Relaxed structures from a DFT study of an adlayer of CH3O on Rh(111)

They can include metastable forms and reference structures, such as a clean host or a free molecule. Learned potentials proposed many of the starting structures, and made any amorphous part.

A slab (C9H27O9Rh64), relaxed in rev-vdW-DF2 with the first 32 atoms held:
109
Lattice="10.7803 0 0 -5.3901 9.336 0 0 0 25" pbc="T T F"
Rh 0 1.556 6
Rh 2.695 1.556 6
Rh 5.39 1.556 6
Rh 8.085 1.556 6
Rh -1.347 3.89 6
Rh 1.347 3.89 6
Rh 4.043 3.89 6
Rh 6.738 3.89 6
Rh -2.695 6.224 6
Rh 0 6.224 6
Rh 2.695 6.224 6
Rh 5.39 6.224 6
Rh -4.043 8.558 6
Rh -1.348 8.558 6
Rh 1.348 8.558 6
Rh 4.043 8.558 6
Rh 1.347 0.778 8.2
Rh 4.043 0.778 8.2
Rh 6.738 0.778 8.2
Rh 9.433 0.778 8.2
Rh 0 3.112 8.2
Rh 2.695 3.112 8.2
Rh 5.39 3.112 8.2
Rh 8.085 3.112 8.2
Rh -1.347 5.446 8.2
Rh 1.347 5.446 8.2
Rh 4.043 5.446 8.2
Rh 6.738 5.446 8.2
Rh -2.695 7.78 8.2
Rh 0 7.78 8.2
Rh 2.695 7.78 8.2
Rh 5.39 7.78 8.2
Rh 1.355 2.339 10.339
Rh 0.003 4.672 10.334
Rh -1.358 7.012 10.322
Rh 0.002 0.003 10.439
Rh 2.679 0.028 10.369
Rh 8.108 0.001 10.423
Rh -1.349 2.34 10.363
Rh 4.065 2.324 10.36
Rh 6.737 2.345 10.379
Rh 5.382 4.642 10.411
Rh 2.686 4.683 10.408
Rh 8.078 4.668 10.35
Rh 1.349 7.017 10.41
Rh 4.033 6.995 10.432
Rh 6.721 6.993 10.392
Rh -0.009 9.314 10.374
Rh 5.409 1.474 12.534
Rh 8.112 1.559 12.529
Rh 4.014 3.831 12.541
Rh -1.343 3.904 12.478
Rh 1.329 3.882 12.507
Rh -2.707 6.221 12.478
Rh 5.369 6.185 12.549
Rh -0.021 6.252 12.502
Rh -1.403 8.575 12.538
Rh 0.035 1.565 12.566
Rh 2.74 1.58 12.554
Rh 2.639 6.219 12.623
Rh -4.02 8.585 12.558
Rh 1.33 8.562 12.56
Rh 4.099 8.561 12.616
Rh 6.673 3.879 12.707
O -1.279 5.603 14.027
O 7.891 2.915 14.137
O 0.274 2.976 14.135
O 3.273 2.869 14.239
O -2.786 8.225 14.209
O 6.328 0.207 14.306
O 5.707 5.231 14.311
O 2.039 6.008 14.518
O 4.503 8.426 14.559
H 4.738 1.693 15.167
H -0.612 8.429 15.16
H 2.68 0.647 15.329
H 9.733 1.042 15.257
C 4.142 2.602 15.332
H -3.455 6.056 15.347
C -1.02 5.659 15.421
C 6.239 5.931 15.426
C 0.414 8.761 15.372
C -3.058 8.945 15.402
H 8.286 0.031 15.502
C 9.387 0.022 15.485
C 7.566 2.733 15.506
C 0.719 2.901 15.482
H 4.828 3.45 15.47
H 5.768 6.926 15.482
H 1.042 7.867 15.519
H 6.897 1.873 15.636
H 0.068 5.632 15.581
C 2.91 5.973 15.624
H 3.617 6.817 15.607
H -4.144 8.937 15.588
H 1.268 1.971 15.676
H 1.375 3.756 15.695
H 3.487 5.035 15.656
H -1.429 6.59 15.844
H 7.086 3.641 15.896
H -1.498 4.799 15.915
H 8.495 2.554 16.072
H 3.533 2.479 16.249
H -0.158 2.938 16.152
H 5.806 0.031 16.3
H 5.991 5.371 16.349
H -2.547 8.455 16.253
H 2.296 6.038 16.547
H 4.365 9.079 16.495

A slab (C9H27O9Rh64), relaxed in rev-vdW-DF2 with the first 32 atoms held:
109
Lattice="10.7803 0 0 -5.3901 9.336 0 0 0 25" pbc="T T F"
Rh 0 1.556 6
Rh 2.695 1.556 6
Rh 5.39 1.556 6
Rh 8.085 1.556 6
Rh -1.347 3.89 6
Rh 1.347 3.89 6
Rh 4.043 3.89 6
Rh 6.738 3.89 6
Rh -2.695 6.224 6
Rh 0 6.224 6
Rh 2.695 6.224 6
Rh 5.39 6.224 6
Rh -4.043 8.558 6
Rh -1.348 8.558 6
Rh 1.348 8.558 6
Rh 4.043 8.558 6
Rh 1.347 0.778 8.2
Rh 4.043 0.778 8.2
Rh 6.738 0.778 8.2
Rh 9.433 0.778 8.2
Rh 0 3.112 8.2
Rh 2.695 3.112 8.2
Rh 5.39 3.112 8.2
Rh 8.085 3.112 8.2
Rh -1.347 5.446 8.2
Rh 1.347 5.446 8.2
Rh 4.043 5.446 8.2
Rh 6.738 5.446 8.2
Rh -2.695 7.78 8.2
Rh 0 7.78 8.2
Rh 2.695 7.78 8.2
Rh 5.39 7.78 8.2
Rh 2.684 0 10.314
Rh 1.37 2.335 10.342
Rh 6.722 2.328 10.343
Rh 9.424 2.326 10.329
Rh 0.011 4.68 10.322
Rh -0.003 9.32 10.342
Rh 4.051 2.342 10.418
Rh 2.703 4.686 10.43
Rh 5.385 4.656 10.422
Rh 8.086 4.658 10.381
Rh -1.375 6.998 10.385
Rh 1.344 7.005 10.415
Rh 4.041 6.987 10.45
Rh 6.739 6.989 10.402
Rh 2.701 9.327 10.427
Rh 5.374 9.334 10.404
Rh 2.69 1.523 12.514
Rh 5.386 1.509 12.541
Rh 0.006 1.554 12.514
Rh 6.738 3.825 12.534
Rh -1.314 3.875 12.453
Rh 1.345 3.881 12.495
Rh -0.044 6.244 12.514
Rh -4.062 8.591 12.515
Rh -1.413 8.578 12.484
Rh 1.311 8.568 12.548
Rh 8.091 1.592 12.56
Rh 4.023 3.853 12.636
Rh 2.664 6.221 12.632
Rh 5.403 6.217 12.573
Rh 4.036 8.589 12.622
Rh -2.712 6.243 12.782
O 0.136 3.156 14.04
O 5.883 0.115 14.214
O 2.735 0.226 14.165
O 7.384 2.78 14.22
O -1.149 5.976 14.235
O 6.575 5.985 14.273
O 2.052 6.366 14.515
O 3.641 3.586 14.559
O 4.102 8.516 14.595
H -2.014 4.14 15.047
H 0.335 0.381 15.152
H 9.515 1.173 15.196
H -3.65 7.744 15.25
H -1.224 7.819 15.224
C 8 3.409 15.339
C 10.041 0.217 15.364
H 5.309 2.65 15.392
C 0.529 3.42 15.386
H 1.63 3.435 15.439
H 3.893 6.039 15.446
C -0.922 6.776 15.388
C 6.556 6.825 15.423
H 2.161 8.952 15.352
C 6.589 0.143 15.451
C 2.991 0.669 15.496
C 4.646 3.519 15.536
H 5.277 4.425 15.538
H 4.064 0.864 15.621
H 0.159 6.75 15.602
H 2.438 1.594 15.701
H 0.143 4.404 15.686
C 2.829 6.178 15.67
H 5.517 7.105 15.651
H 6.769 1.182 15.761
H 7.221 3.932 15.918
H 8.452 2.637 15.984
H 0.12 2.644 16.054
H 2.476 5.291 16.228
H -1.488 6.349 16.235
H 0.585 8.976 16.221
H -2.713 9.229 16.216
H 6.992 6.267 16.271
H 2.731 7.064 16.327
H 4.547 9.282 16.436
H 4.157 3.435 16.528

A slab (C9H27O9Rh64), relaxed in rev-vdW-DF2 with the first 32 atoms held:
109
Lattice="10.7803 0 0 -5.3901 9.336 0 0 0 25" pbc="T T F"
Rh 0 1.556 6
Rh 2.695 1.556 6
Rh 5.39 1.556 6
Rh 8.085 1.556 6
Rh -1.347 3.89 6
Rh 1.347 3.89 6
Rh 4.043 3.89 6
Rh 6.738 3.89 6
Rh -2.695 6.224 6
Rh 0 6.224 6
Rh 2.695 6.224 6
Rh 5.39 6.224 6
Rh -4.043 8.558 6
Rh -1.348 8.558 6
Rh 1.348 8.558 6
Rh 4.043 8.558 6
Rh 1.347 0.778 8.2
Rh 4.043 0.778 8.2
Rh 6.738 0.778 8.2
Rh 9.433 0.778 8.2
Rh 0 3.112 8.2
Rh 2.695 3.112 8.2
Rh 5.39 3.112 8.2
Rh 8.085 3.112 8.2
Rh -1.347 5.446 8.2
Rh 1.347 5.446 8.2
Rh 4.043 5.446 8.2
Rh 6.738 5.446 8.2
Rh -2.695 7.78 8.2
Rh 0 7.78 8.2
Rh 2.695 7.78 8.2
Rh 5.39 7.78 8.2
Rh -0.006 0.009 10.309
Rh 4.036 2.341 10.323
Rh 5.394 4.679 10.341
Rh -2.699 9.327 10.342
Rh 5.391 0.006 10.377
Rh -1.35 2.346 10.407
Rh 1.342 2.349 10.415
Rh 6.748 2.337 10.358
Rh -2.695 4.682 10.437
Rh -0.015 4.677 10.445
Rh 2.684 4.658 10.408
Rh -1.35 7.012 10.394
Rh 1.362 6.999 10.413
Rh 4.037 7.008 10.351
Rh 6.73 6.994 10.418
Rh 2.67 9.315 10.374
Rh 0.01 1.542 12.518
Rh 2.695 1.545 12.536
Rh 8.078 1.521 12.508
Rh 5.405 1.565 12.482
Rh 4.044 3.873 12.499
Rh 6.726 3.925 12.539
Rh 0.006 6.232 12.537
Rh -4.068 8.57 12.5
Rh -1.404 8.582 12.516
Rh 4.092 8.572 12.475
Rh -1.394 3.873 12.649
Rh 1.351 3.861 12.611
Rh -2.723 6.237 12.617
Rh 2.749 6.21 12.568
Rh 5.353 6.262 12.581
Rh 1.402 8.52 12.751
O 0.01 0.275 14.148
O 3.771 0.652 14.126
O 5.405 3.272 14.057
O 7.716 0.383 14.227
O 0.224 7.457 14.179
O 4.001 6.115 14.262
O 8.734 3.449 14.506
O -2.476 6.639 14.539
O 1.2 3.829 14.576
H -4.2 7.63 15.146
H 3.498 7.978 15.11
H 2.852 2.72 15.197
H 5.97 0.848 15.281
H 1.111 5.969 15.346
C 3.392 0.231 15.431
C 7.063 0.824 15.406
C 2.288 3.635 15.441
C 5.508 3.591 15.438
H 2.991 4.481 15.407
H 6.567 5.86 15.383
C -3.574 6.756 15.4
C 3.859 6.976 15.39
H 2.302 0.125 15.508
C -0.162 0.81 15.457
H 9.612 1.24 15.546
C 0.535 6.901 15.45
H 0.574 1.608 15.637
H 7.433 1.832 15.639
H 5.009 4.549 15.633
H -1.53 8.596 15.644
H 6.57 3.665 15.713
C -1.524 3.975 15.703
H -0.431 3.84 15.755
H -1.75 5.049 15.794
H -0.42 6.668 15.947
H 4.826 7.074 15.904
H 5.025 2.801 16.037
H 3.145 6.515 16.093
H 1.089 7.635 16.054
H 10.747 0.006 16.204
H 7.325 0.145 16.239
H 3.732 0.979 16.17
H -3.198 6.891 16.437
H 1.894 3.54 16.476
H 8.785 3.435 16.551

A slab (C10H30O10Rh64), relaxed in rev-vdW-DF2 with the first 32 atoms held:
114
Lattice="10.7803 0 0 -5.3901 9.336 0 0 0 25" pbc="T T F"
Rh 0 1.556 6
Rh 2.695 1.556 6
Rh 5.39 1.556 6
Rh 8.085 1.556 6
Rh -1.347 3.89 6
Rh 1.347 3.89 6
Rh 4.043 3.89 6
Rh 6.738 3.89 6
Rh -2.695 6.224 6
Rh 0 6.224 6
Rh 2.695 6.224 6
Rh 5.39 6.224 6
Rh -4.043 8.558 6
Rh -1.348 8.558 6
Rh 1.348 8.558 6
Rh 4.043 8.558 6
Rh 1.347 0.778 8.2
Rh 4.043 0.778 8.2
Rh 6.738 0.778 8.2
Rh 9.433 0.778 8.2
Rh 0 3.112 8.2
Rh 2.695 3.112 8.2
Rh 5.39 3.112 8.2
Rh 8.085 3.112 8.2
Rh -1.347 5.446 8.2
Rh 1.347 5.446 8.2
Rh 4.043 5.446 8.2
Rh 6.738 5.446 8.2
Rh -2.695 7.78 8.2
Rh 0 7.78 8.2
Rh 2.695 7.78 8.2
Rh 5.39 7.78 8.2
Rh 6.72 2.329 10.339
Rh 9.422 2.323 10.32
Rh -0.007 4.663 10.33
Rh 2.701 4.659 10.337
Rh -0.001 9.324 10.311
Rh 2.684 0.031 10.371
Rh 10.763 0.004 10.402
Rh 4.022 2.329 10.449
Rh 1.339 2.351 10.392
Rh 5.378 4.64 10.419
Rh 8.075 4.653 10.387
Rh -4.043 7.006 10.441
Rh -1.359 6.97 10.4
Rh 1.348 6.978 10.421
Rh 4.05 6.974 10.437
Rh 2.7 9.323 10.396
Rh 5.413 1.484 12.513
Rh -0.063 1.584 12.519
Rh 8.052 1.577 12.512
Rh -1.324 3.848 12.491
Rh 6.762 3.836 12.522
Rh 1.348 3.896 12.48
Rh -4.052 8.632 12.545
Rh -1.349 8.583 12.457
Rh 1.33 8.569 12.529
Rh 4.073 3.8 12.645
Rh -0.058 6.261 12.595
Rh 2.668 6.276 12.556
Rh 5.471 6.291 12.602
Rh 3.998 8.584 12.616
Rh -2.672 6.275 12.669
Rh 2.712 1.53 12.765
O 4.11 5.446 13.963
O 1.353 5.422 14.059
O 5.898 0.12 14.198
O -0.791 2.653 14.164
O 6.726 6.043 14.24
O 1.681 0.52 14.34
O 3.327 2.83 14.348
O 7.128 2.94 14.313
O -1.282 6.142 14.314
O 3.753 8.3 14.582
H -1.599 8.156 14.782
H 5.267 2.752 15.121
H 1.031 3.097 15.081
H 10.516 0.351 15.247
H -2.457 4.42 15.214
C -1.142 7.236 15.196
H -3.375 7.753 15.156
H 4.322 1.27 15.27
C 4.261 2.357 15.316
C -0.04 2.998 15.308
C 6.672 6.972 15.306
H 8.841 0.883 15.364
C 4.313 5.337 15.366
H 5.68 7.441 15.353
H -0.088 7.467 15.354
C 9.5 0.006 15.455
C 6.417 0.19 15.513
C 7.667 3.573 15.459
C 1.402 5.627 15.459
H 5.333 4.996 15.559
H 1.785 8.742 15.647
C 2.014 0.547 15.716
H 6.868 1.172 15.7
H -0.428 3.942 15.712
H 1.956 6.554 15.677
H 3.618 4.606 15.773
H 4.135 6.32 15.819
H 1.899 4.778 15.945
H 0.394 5.684 15.88
H 2.985 0.082 15.951
H 8.236 2.83 16.045
H 2.041 1.585 16.07
H -0.175 2.216 16.076
H 6.846 3.942 16.104
H 5.604 0.033 16.248
H -1.609 6.99 16.169
H 1.244 0.017 16.299
H 3.923 2.655 16.326
H 6.884 6.441 16.255
H 4.051 8.967 16.501

A slab (C10H30O10Rh64), relaxed in rev-vdW-DF2 with the first 32 atoms held:
114
Lattice="10.7803 0 0 -5.3901 9.336 0 0 0 25" pbc="T T F"
Rh 0 1.556 6
Rh 2.695 1.556 6
Rh 5.39 1.556 6
Rh 8.085 1.556 6
Rh -1.347 3.89 6
Rh 1.347 3.89 6
Rh 4.043 3.89 6
Rh 6.738 3.89 6
Rh -2.695 6.224 6
Rh 0 6.224 6
Rh 2.695 6.224 6
Rh 5.39 6.224 6
Rh -4.043 8.558 6
Rh -1.348 8.558 6
Rh 1.348 8.558 6
Rh 4.043 8.558 6
Rh 1.347 0.778 8.2
Rh 4.043 0.778 8.2
Rh 6.738 0.778 8.2
Rh 9.433 0.778 8.2
Rh 0 3.112 8.2
Rh 2.695 3.112 8.2
Rh 5.39 3.112 8.2
Rh 8.085 3.112 8.2
Rh -1.347 5.446 8.2
Rh 1.347 5.446 8.2
Rh 4.043 5.446 8.2
Rh 6.738 5.446 8.2
Rh -2.695 7.78 8.2
Rh 0 7.78 8.2
Rh 2.695 7.78 8.2
Rh 5.39 7.78 8.2
Rh 1.341 2.336 10.336
Rh 2.7 4.686 10.347
Rh 2.697 9.332 10.345
Rh -0.009 0.016 10.417
Rh 2.665 0.017 10.44
Rh 5.366 0.001 10.36
Rh 4.036 2.31 10.404
Rh 9.431 2.333 10.44
Rh 6.725 2.352 10.355
Rh -2.671 4.641 10.372
Rh 0.018 4.667 10.381
Rh 5.383 4.672 10.406
Rh -4.017 7.004 10.384
Rh -1.33 7.004 10.373
Rh 1.315 7.023 10.391
Rh 4.038 7.009 10.392
Rh 5.38 1.567 12.547
Rh 8.037 1.557 12.535
Rh 1.388 3.909 12.473
Rh 4.058 3.93 12.533
Rh -2.689 6.189 12.472
Rh 5.37 6.189 12.546
Rh 2.683 6.251 12.534
Rh 1.326 8.597 12.5
Rh -0.063 1.567 12.618
Rh 2.759 1.577 12.594
Rh -1.372 3.841 12.619
Rh 6.704 3.88 12.562
Rh -4.048 8.404 12.619
Rh -1.368 8.558 12.573
Rh 3.987 8.571 12.559
Rh 0.053 6.278 12.655
O 1.333 0.677 13.947
O -1.43 5.467 14.016
O 6.711 0.907 14.101
O 2.794 3.194 14.109
O 1.503 6.564 14.217
O 5.952 7.233 14.223
O -0.339 2.889 14.254
O -1.694 8.22 14.499
O 3.819 8.893 14.522
O 6.846 3.952 14.551
H 5.144 2.902 15.073
H 1.143 4.743 15.136
H 4.968 4.68 15.078
H 9.503 1.388 15.334
C 5.667 3.845 15.293
H 6.891 5.728 15.262
H 3.978 6.952 15.26
C 1.201 0.463 15.352
C -1.081 2.468 15.388
H 8.75 3.011 15.423
C -1.426 5.419 15.439
C 1.579 5.725 15.352
C 6.64 6.783 15.372
H 4.454 0.529 15.477
C 6.927 1.157 15.491
C 2.824 3.013 15.516
H -3.21 7.353 15.479
C 3.632 7.958 15.539
H 0.136 8.424 15.457
C -0.915 8.762 15.509
H -5.036 9.131 15.515
H 7.268 2.182 15.618
H 2.628 5.591 15.643
H 2.127 0.016 15.725
H 3.263 2.04 15.774
H -0.592 4.809 15.785
H -2.358 4.961 15.787
H -1.332 6.437 15.827
H 2.571 7.893 15.838
H 7.683 0.464 15.864
H 1.015 1.41 15.855
H 1.8 3.059 15.913
H 3.407 3.804 16.008
H 6.004 1.036 16.065
H 1.043 6.201 16.193
H -0.509 2.702 16.309
H 5.996 6.936 16.259
H 5.908 3.867 16.378
H 4.208 8.274 16.439
H -1.326 8.453 16.498

A slab (C10H30O10Rh64), relaxed in rev-vdW-DF2 with the first 32 atoms held:
114
Lattice="10.7803 0 0 -5.3901 9.336 0 0 0 25" pbc="T T F"
Rh 0 1.556 6
Rh 2.695 1.556 6
Rh 5.39 1.556 6
Rh 8.085 1.556 6
Rh -1.347 3.89 6
Rh 1.347 3.89 6
Rh 4.043 3.89 6
Rh 6.738 3.89 6
Rh -2.695 6.224 6
Rh 0 6.224 6
Rh 2.695 6.224 6
Rh 5.39 6.224 6
Rh -4.043 8.558 6
Rh -1.348 8.558 6
Rh 1.348 8.558 6
Rh 4.043 8.558 6
Rh 1.347 0.778 8.2
Rh 4.043 0.778 8.2
Rh 6.738 0.778 8.2
Rh 9.433 0.778 8.2
Rh 0 3.112 8.2
Rh 2.695 3.112 8.2
Rh 5.39 3.112 8.2
Rh 8.085 3.112 8.2
Rh -1.347 5.446 8.2
Rh 1.347 5.446 8.2
Rh 4.043 5.446 8.2
Rh 6.738 5.446 8.2
Rh -2.695 7.78 8.2
Rh 0 7.78 8.2
Rh 2.695 7.78 8.2
Rh 5.39 7.78 8.2
Rh 5.388 0.007 10.307
Rh 9.419 2.331 10.308
Rh -0.009 4.664 10.342
Rh 2.692 4.669 10.34
Rh -1.327 6.991 10.35
Rh 2.644 0.026 10.408
Rh 4.027 2.344 10.41
Rh 1.332 2.352 10.395
Rh 6.719 2.359 10.363
Rh 8.07 4.662 10.398
Rh 1.346 6.99 10.414
Rh 4.019 6.996 10.419
Rh 6.732 7.004 10.417
Rh 2.695 9.326 10.356
Rh 5.364 9.333 10.434
Rh 5.372 4.683 10.461
Rh -1.324 8.562 12.423
Rh 5.42 1.523 12.511
Rh -0.071 1.584 12.546
Rh 8.077 1.552 12.458
Rh -1.363 3.833 12.512
Rh 1.317 3.891 12.487
Rh -2.626 6.22 12.543
Rh 1.298 8.599 12.534
Rh 2.7 1.525 12.634
Rh 4.057 3.769 12.627
Rh 6.773 3.86 12.614
Rh -0.055 6.262 12.626
Rh 2.652 6.276 12.563
Rh 5.519 6.285 12.624
Rh 3.957 8.593 12.63
Rh -4 8.557 12.674
O 4.134 5.424 13.88
O 1.348 5.452 14.069
O 5.8 0.332 14.175
O -0.946 2.644 14.204
O 2.253 0.27 14.284
O 3.137 2.866 14.286
O -1.34 6.257 14.304
O 5.991 7.433 14.297
O 3.313 8.322 14.543
O 6.591 3.644 14.597
H -1.651 8.259 14.915
H 0.378 0.795 14.994
H 7.519 1.128 15.025
H 0.79 3.303 15.142
H 7.252 6.034 15.179
C -1.092 7.353 15.192
H -0.031 7.618 15.184
C 1.418 0.738 15.329
C 6.565 0.665 15.313
H 4.947 2.8 15.29
C -0.283 3.187 15.334
C 4.307 5.396 15.296
H 3.98 1.29 15.355
C 3.93 2.387 15.369
C -4.023 6.981 15.397
H -2.518 4.533 15.481
H 5.315 5.035 15.505
C 1.378 5.691 15.468
H 1.746 1.727 15.65
H -0.71 4.169 15.564
H -3.269 7.723 15.646
C 7.493 3.766 15.66
H 3.592 4.699 15.725
H 4.136 6.405 15.678
H 1.924 6.627 15.663
C 3.852 8.803 15.74
H 9.257 0.574 15.8
H 8.009 2.817 15.882
H 0.364 5.756 15.871
H 4.873 8.444 15.919
H 1.375 9.079 15.879
H 6.013 1.363 15.958
H 1.872 4.853 15.978
H 1.487 0.06 16.196
H -0.432 2.521 16.205
H -1.374 7.047 16.218
H 3.472 2.715 16.323
H 6.103 6.863 16.278
H 6.927 4.058 16.573
H 3.223 8.444 16.581

A slab (C10H30O10Rh64), relaxed in rev-vdW-DF2 with the first 32 atoms held:
114
Lattice="10.7803 0 0 -5.3901 9.336 0 0 0 25" pbc="T T F"
Rh 0 1.556 6
Rh 2.695 1.556 6
Rh 5.39 1.556 6
Rh 8.085 1.556 6
Rh -1.347 3.89 6
Rh 1.347 3.89 6
Rh 4.043 3.89 6
Rh 6.738 3.89 6
Rh -2.695 6.224 6
Rh 0 6.224 6
Rh 2.695 6.224 6
Rh 5.39 6.224 6
Rh -4.043 8.558 6
Rh -1.348 8.558 6
Rh 1.348 8.558 6
Rh 4.043 8.558 6
Rh 1.347 0.778 8.2
Rh 4.043 0.778 8.2
Rh 6.738 0.778 8.2
Rh 9.433 0.778 8.2
Rh 0 3.112 8.2
Rh 2.695 3.112 8.2
Rh 5.39 3.112 8.2
Rh 8.085 3.112 8.2
Rh -1.347 5.446 8.2
Rh 1.347 5.446 8.2
Rh 4.043 5.446 8.2
Rh 6.738 5.446 8.2
Rh -2.695 7.78 8.2
Rh 0 7.78 8.2
Rh 2.695 7.78 8.2
Rh 5.39 7.78 8.2
Rh 1.338 2.335 10.335
Rh 6.728 2.358 10.338
Rh 2.699 4.689 10.341
Rh 2.699 9.333 10.335
Rh 5.363 0.001 10.354
Rh 10.762 0.012 10.424
Rh -1.347 2.341 10.428
Rh 4.03 2.312 10.386
Rh -2.668 4.653 10.375
Rh 0.018 4.674 10.384
Rh 5.386 4.675 10.402
Rh -4.01 7.004 10.392
Rh -1.327 7.018 10.404
Rh 1.315 7.027 10.398
Rh 4.036 7.009 10.391
Rh 2.659 0.009 10.45
Rh 5.375 1.578 12.501
Rh 8.057 1.566 12.499
Rh 1.381 3.905 12.471
Rh 4.061 3.93 12.526
Rh -2.669 6.204 12.493
Rh 2.679 6.247 12.539
Rh 5.369 6.181 12.542
Rh 1.325 8.607 12.496
Rh -0.078 1.573 12.632
Rh 2.749 1.584 12.567
Rh -1.361 3.848 12.633
Rh 6.709 3.884 12.556
Rh -4.043 8.411 12.618
Rh 3.989 8.549 12.575
Rh 0.06 6.298 12.666
Rh -1.348 8.589 12.679
O 1.291 0.682 13.944
O 6.704 0.864 13.976
O 2.8 3.166 14.083
O -1.421 5.456 14.063
O 1.516 6.507 14.248
O 5.928 7.25 14.204
O -0.489 2.788 14.293
O 6.862 3.867 14.544
O 3.629 8.759 14.541
O -1.466 9.066 14.662
H 5.119 2.883 15.024
H 1.131 4.632 15.062
H 9.3 1.19 15.193
H 8.455 2.774 15.232
H 5.049 4.656 15.204
H 6.928 5.71 15.156
H -3.072 7.307 15.206
C 1.087 0.459 15.34
C 9.433 2.278 15.308
C 5.705 3.766 15.313
C 1.578 5.598 15.329
H 4.004 6.844 15.291
C 6.753 6.783 15.255
C 6.619 0.841 15.397
C 2.85 2.875 15.474
C -1.448 5.195 15.467
H -5.128 9.094 15.454
H 3.276 1.871 15.627
H 2.625 5.436 15.616
C 3.661 7.845 15.595
H 5.598 1.103 15.677
H -0.621 4.535 15.728
H -2.39 4.701 15.722
H -0.158 7.77 15.659
H 2.016 0.058 15.756
H 0.832 1.399 15.829
H 7.305 1.568 15.84
C -1.038 8.416 15.822
H 1.475 9.175 15.757
H 1.832 2.912 15.885
H 3.451 3.621 16.012
H -1.348 6.129 16.019
H 2.661 7.744 16.055
H 1.044 6.028 16.196
H 6.261 7.002 16.223
H -0.908 2.498 16.301
H -1.839 7.814 16.292
H 5.982 3.67 16.386
H 4.343 8.199 16.399
H -0.766 9.159 16.598

A slab (C12H36O12Rh64), relaxed in rev-vdW-DF2 with the first 32 atoms held:
124
Lattice="10.7803 0 0 -5.3901 9.336 0 0 0 25" pbc="T T F"
Rh 0 1.556 6
Rh 2.695 1.556 6
Rh 5.39 1.556 6
Rh 8.085 1.556 6
Rh -1.347 3.89 6
Rh 1.347 3.89 6
Rh 4.043 3.89 6
Rh 6.738 3.89 6
Rh -2.695 6.224 6
Rh 0 6.224 6
Rh 2.695 6.224 6
Rh 5.39 6.224 6
Rh -4.043 8.558 6
Rh -1.348 8.558 6
Rh 1.348 8.558 6
Rh 4.043 8.558 6
Rh 1.347 0.778 8.2
Rh 4.043 0.778 8.2
Rh 6.738 0.778 8.2
Rh 9.433 0.778 8.2
Rh 0 3.112 8.2
Rh 2.695 3.112 8.2
Rh 5.39 3.112 8.2
Rh 8.085 3.112 8.2
Rh -1.347 5.446 8.2
Rh 1.347 5.446 8.2
Rh 4.043 5.446 8.2
Rh 6.738 5.446 8.2
Rh -2.695 7.78 8.2
Rh 0 7.78 8.2
Rh 2.695 7.78 8.2
Rh 5.39 7.78 8.2
Rh 2.687 0.015 10.393
Rh 5.371 0.011 10.358
Rh 8.097 0.007 10.351
Rh 10.778 0 10.39
Rh -1.347 2.344 10.392
Rh 1.326 2.347 10.432
Rh 4.026 2.334 10.393
Rh 6.713 2.353 10.353
Rh -0.008 4.662 10.392
Rh 2.694 4.67 10.39
Rh 5.38 4.67 10.374
Rh 8.072 4.675 10.391
Rh -1.377 7.014 10.353
Rh 1.347 6.989 10.351
Rh 4.026 7.011 10.42
Rh 6.731 7.01 10.374
Rh 2.657 1.578 12.541
Rh 8.059 1.562 12.453
Rh -0.018 6.244 12.454
Rh 5.379 6.23 12.477
Rh 1.367 8.547 12.477
Rh -0.027 1.544 12.591
Rh 5.471 1.564 12.576
Rh 6.751 3.833 12.598
Rh 1.344 3.919 12.591
Rh 4.05 3.893 12.627
Rh -2.639 6.241 12.598
Rh 2.713 6.228 12.623
Rh -1.314 8.484 12.576
Rh 4.048 8.54 12.623
Rh -4.041 8.55 12.627
Rh -1.324 3.876 12.712
O 4.06 0.768 13.84
O 6.712 5.461 13.883
O 1.329 2.345 14.058
O 6.732 2.28 14.085
O -1.303 7.034 14.085
O 3.888 7.091 14.129
O 9.966 0.445 14.177
O 1.902 5.151 14.177
O 4.354 3.744 14.63
O -3.762 8.358 14.63
O -1.688 4.086 14.791
H 8.865 1.989 14.921
H 0.015 5.331 14.922
H 8.047 0.377 14.959
H 1.001 6.846 14.959
C 8.993 0.916 15.085
C 1.008 5.757 15.085
C 4.032 0.782 15.262
C 6.596 5.526 15.299
C 6.606 2.239 15.503
C 1.188 2.425 15.466
H 5.672 6.06 15.531
C -1.334 7.161 15.504
C 3.485 7.323 15.474
H 3.121 0.274 15.559
H 4.016 1.825 15.562
H 2.528 7.876 15.559
H 4.919 0.27 15.672
H 6.559 4.515 15.704
H -3.327 6.062 15.706
H 0.264 1.933 15.773
H 5.685 2.744 15.785
H 1.151 3.472 15.774
H -2.231 7.705 15.785
H 6.587 1.185 15.857
H 7.455 2.758 15.95
C 3.854 4.08 15.885
H 2.845 4.491 15.865
H -1.36 6.164 15.948
H -0.43 7.702 15.862
C -4.303 8.624 15.885
H -5.163 9.292 15.865
H 2.034 1.937 15.959
H 3.379 6.359 15.977
H 4.266 7.897 15.977
H 9.327 0.727 16.125
H 1.339 5.563 16.125
C -1.427 3.934 16.156
H 4.51 4.801 16.41
H 6.181 7.696 16.41
O 1.058 8.726 16.403
H -1.371 2.887 16.507
H -0.492 4.41 16.508
H 3.813 3.192 16.556
H -3.555 9.104 16.556
H -2.246 4.407 16.74
C 1.319 8.602 17.752
H 2.273 8.054 17.959
H 6.806 0.253 18.267
H 0.521 8.045 18.3
